Relaxed crystal structures

NbNiAl (Cmcm), relaxed in r2SCAN:
{"group": "Cmcm", "cell": {"a": 4.924, "b": 8.495, "c": 8.052}, "sites": [["Nb", "8f", 0, 0.3342, 0.0666], ["Al", "4a", 0, 0, 0], ["Al", "4c", 0, 0.8135, 0.25], ["Ni", "8g", 0.2473, 0.5753, 0.25]]}

NpNiGa (P-62m), relaxed in r2SCAN:
{"group": "P-62m", "cell": {"a": 6.811, "c": 3.966}, "sites": [["Np", "3g", 0.5739, 0, 0.5], ["Ga", "3f", 0.2341, 0, 0], ["Ni", "2c", "1/3", "2/3", 0], ["Ni", "1b", 0, 0, 0.5]]}

PaNiGa (P-62m), relaxed in r2SCAN:
{"group": "P-62m", "cell": {"a": 6.644, "c": 4.074}, "sites": [["Pa", "3g", 0.5759, 0, 0.5], ["Ga", "3f", 0.2377, 0, 0], ["Ni", "2c", "1/3", "2/3", 0], ["Ni", "1b", 0, 0, 0.5]]}

NpNiSi (Pnma), relaxed in r2SCAN:
{"group": "Pnma", "cell": {"a": 7.166, "b": 4.261, "c": 6.672}, "sites": [["Np", "4c", -0.0254, 0.25, 0.1839], ["Ni", "4c", 0.1693, 0.25, 0.5849], ["Si", "4c", 0.3184, 0.25, 0.9025]]}

TaNiBe (Cmcm), relaxed in r2SCAN:
{"group": "Cmcm", "cell": {"a": 4.735, "b": 8.071, "c": 7.521}, "sites": [["Ta", "8f", 0, 0.3349, 0.0584], ["Be", "4a", 0, 0, 0], ["Be", "4c", 0, 0.8379, 0.25], ["Ni", "8g", 0.2503, 0.587, 0.25]]}

TiNiBe (Cmcm), relaxed in r2SCAN:
{"group": "Cmcm", "cell": {"a": 4.733, "b": 7.915, "c": 7.338}, "sites": [["Ti", "8f", 0, 0.3352, 0.0534], ["Be", "4a", 0, 0, 0], ["Be", "4c", 0, 0.8431, 0.25], ["Ni", "8g", 0.2487, 0.5902, 0.25]]}

HfNiBe (Cmcm), relaxed in r2SCAN:
{"group": "Cmcm", "cell": {"a": 4.89, "b": 8.294, "c": 7.637}, "sites": [["Hf", "8f", 0, 0.3355, 0.0541], ["Be", "4a", 0, 0, 0], ["Be", "4c", 0, 0.846, 0.25], ["Ni", "8g", 0.2509, 0.5881, 0.25]]}

HfNiBe (Pnma), relaxed in PBEsol:
{"group": "Pnma", "cell": {"a": 6.186, "b": 3.825, "c": 6.562}, "sites": [["Hf", "4c", 0.008, 0.25, 0.1884], ["Ni", "4c", 0.3435, 0.25, 0.9342], ["Be", "4c", 0.2014, 0.25, 0.6039]]}

HfNiBe (P-62m), relaxed in r2SCAN:
{"group": "P-62m", "cell": {"a": 6.298, "c": 3.426}, "sites": [["Hf", "3g", 0.5858, 0, 0.5], ["Ni", "3f", 0.2394, 0, 0], ["Be", "2c", "1/3", "2/3", 0], ["Be", "1b", 0, 0, 0.5]]}

HfNiBe (P4/nmm), relaxed in r2SCAN:
{"group": "P4/nmm", "origin": 2, "cell": {"a": 3.583, "c": 6.247}, "sites": [["Hf", "2c", 0.25, 0.25, 0.6661], ["Ni", "2a", 0.75, 0.25, 0], ["Be", "2c", 0.25, 0.25, 0.2084]]}
